Relaxed structures: Fm-3m TiN(100) on Pm-3m CsPbF3(100)

5 cells of TiN(100) on 2 of CsPbF3(100), with [031] along [011]; the film is strained by +1.5% and +1.5% in the plane and −0.4% along its normal. The learned potential PET-MAD placed the film on the substrate, for up to three pairs of terminations. DFT then relaxed up to 6 Å on each side of the interface, with the rest of the substrate held and the rest of the film rigid, and the same atoms of each slab alone.

The strained slab of Fm-3m TiN(100) alone (30 N and 30 Ti atoms), relaxed in r2SCAN+rVV10:
60
Lattice="4.8015 4.8015 0 -4.8015 4.8015 0 0 0 24" pbc="T T F"
N -1.007 1.357 6.716
N 2.834 3.278 6.716
N -0.046 4.238 6.716
N -2.927 5.199 6.716
N 0.914 7.119 6.716
Ti 0.914 2.318 6.878
Ti -1.967 3.277 6.878
Ti 1.874 5.199 6.878
Ti -1.006 6.159 6.878
Ti -0.047 9.04 6.878
N 0.914 2.318 8.841
N -1.967 3.278 8.84
N 1.874 5.199 8.841
N -1.007 6.159 8.841
N -0.046 9.04 8.841
Ti -1.007 1.357 8.873
Ti 2.835 3.278 8.873
Ti -0.046 4.238 8.873
Ti -2.927 5.199 8.873
Ti 0.914 7.119 8.873
Ti 0.915 2.318 10.929
Ti -1.966 3.278 10.928
Ti 1.875 5.199 10.929
Ti -1.006 6.159 10.929
Ti -0.046 9.04 10.929
N -1.006 1.357 10.976
N 2.835 3.278 10.976
N -0.046 4.238 10.976
N -2.927 5.199 10.976
N 0.914 7.119 10.976
N 0.916 2.317 13.039
N -1.965 3.277 13.039
N 1.876 5.198 13.039
N -1.005 6.158 13.039
N -0.044 9.039 13.039
Ti -1.008 1.359 13.065
Ti 2.834 3.279 13.065
Ti -0.047 4.239 13.065
Ti -2.928 5.2 13.065
Ti 0.913 7.12 13.065
Ti 0.914 2.317 15.137
Ti -1.967 3.278 15.137
Ti 1.875 5.198 15.137
Ti -1.006 6.159 15.137
Ti -0.046 9.039 15.137
N -1.004 1.356 15.157
N 2.837 3.277 15.157
N -0.044 4.237 15.157
N -2.925 5.197 15.157
N 0.916 7.118 15.157
Ti -1.005 1.357 17.124
Ti 2.836 3.277 17.124
Ti -0.045 4.237 17.124
Ti -2.925 5.198 17.124
Ti 0.916 7.118 17.124
N 0.917 2.318 17.291
N -1.964 3.279 17.291
N 1.877 5.199 17.291
N -1.004 6.159 17.291
N -0.043 9.04 17.291

The interface (8 Cs, 24 F, 30 N, 8 Pb and 30 Ti atoms), relaxed in r2SCAN+rVV10:
100
Lattice="4.8015 4.8015 0 -4.8015 4.8015 0 0 0 43.2" pbc="T T F"
F 2.376 2.401 6.583
F 2.376 7.202 6.583
Cs -4.78 4.804 6.747
Cs 0.022 4.804 6.747
F 0.057 2.371 8.769
F -2.455 4.824 8.774
F 2.346 4.824 8.774
F 0.057 7.172 8.769
Pb -2.368 2.416 8.882
Pb -2.368 7.218 8.882
Cs 0 0 11.423
F -2.401 2.401 11.423
F 2.401 2.401 11.423
Cs 0 4.801 11.423
Pb -2.401 2.401 13.824
F 0 2.401 13.824
Pb 2.401 2.401 13.824
F -2.401 4.801 13.824
F 2.401 4.801 13.824
F 0 7.202 13.824
Cs 0 0 16.224
F -2.401 2.401 16.224
F 2.401 2.401 16.224
Cs 0 4.801 16.224
Pb -2.401 2.401 18.625
F 0 2.401 18.625
Pb 2.401 2.401 18.625
F -2.401 4.801 18.625
F 2.401 4.801 18.625
F 0 7.202 18.625
Cs 0.016 0.04 20.93
Cs -0.058 4.862 20.894
F -2.521 6.746 21.027
F -2.035 2.643 21.108
F 2.296 4.961 22.585
F 0.255 7.302 22.696
Pb 2.417 7.064 23.294
Pb -2.231 7.212 23.405
F 0.427 1.376 23.886
F -1.5 5.034 23.89
Ti 0.439 1.284 26.004
N -0.471 3.212 26.019
N -3.359 4.147 26.009
Ti -1.429 5.074 26.019
N 3.363 5.121 25.988
N 0.506 6.093 25.988
N -2.385 7.061 25.957
Ti 1.44 4.219 26.155
Ti 2.416 7.047 26.208
Ti -0.413 8.017 26.155
N 0.487 1.291 28.075
Ti -0.457 3.203 28.136
Ti -3.331 4.207 28.134
N 1.459 4.17 28.107
N -1.428 5.122 28.08
Ti 3.401 5.127 28.138
Ti 0.457 6.075 28.14
Ti -2.41 7.026 28.101
N 2.406 7.046 28.145
N -0.465 8.005 28.107
Ti 0.492 1.282 30.191
N -0.466 3.207 30.238
N -3.349 4.169 30.235
Ti 1.448 4.167 30.191
Ti -1.434 5.127 30.191
N 3.375 5.124 30.238
N 0.488 6.087 30.238
N -2.391 7.046 30.224
Ti 2.419 7.047 30.204
Ti -0.466 8.006 30.192
N 0.493 1.284 32.3
Ti -0.47 3.206 32.327
Ti -3.35 4.166 32.327
N 1.454 4.164 32.3
N -1.427 5.125 32.3
Ti 3.372 5.127 32.327
Ti 0.491 6.087 32.327
Ti -2.39 7.047 32.327
N 2.414 7.045 32.3
N -0.467 8.006 32.3
Ti 0.492 1.284 34.398
N -0.467 3.204 34.418
N -3.348 4.164 34.418
Ti 1.452 4.165 34.398
Ti -1.429 5.125 34.398
N 3.375 5.124 34.418
N 0.494 6.085 34.418
N -2.387 7.045 34.418
Ti 2.412 7.045 34.398
Ti -0.469 8.006 34.398
Ti -0.467 3.204 36.385
Ti -3.348 4.164 36.385
Ti 3.374 5.125 36.385
Ti 0.493 6.085 36.385
Ti -2.388 7.045 36.385
N 0.494 1.285 36.552
N 1.455 4.166 36.552
N -1.426 5.126 36.552
N 2.415 7.047 36.552
N -0.466 8.007 36.552
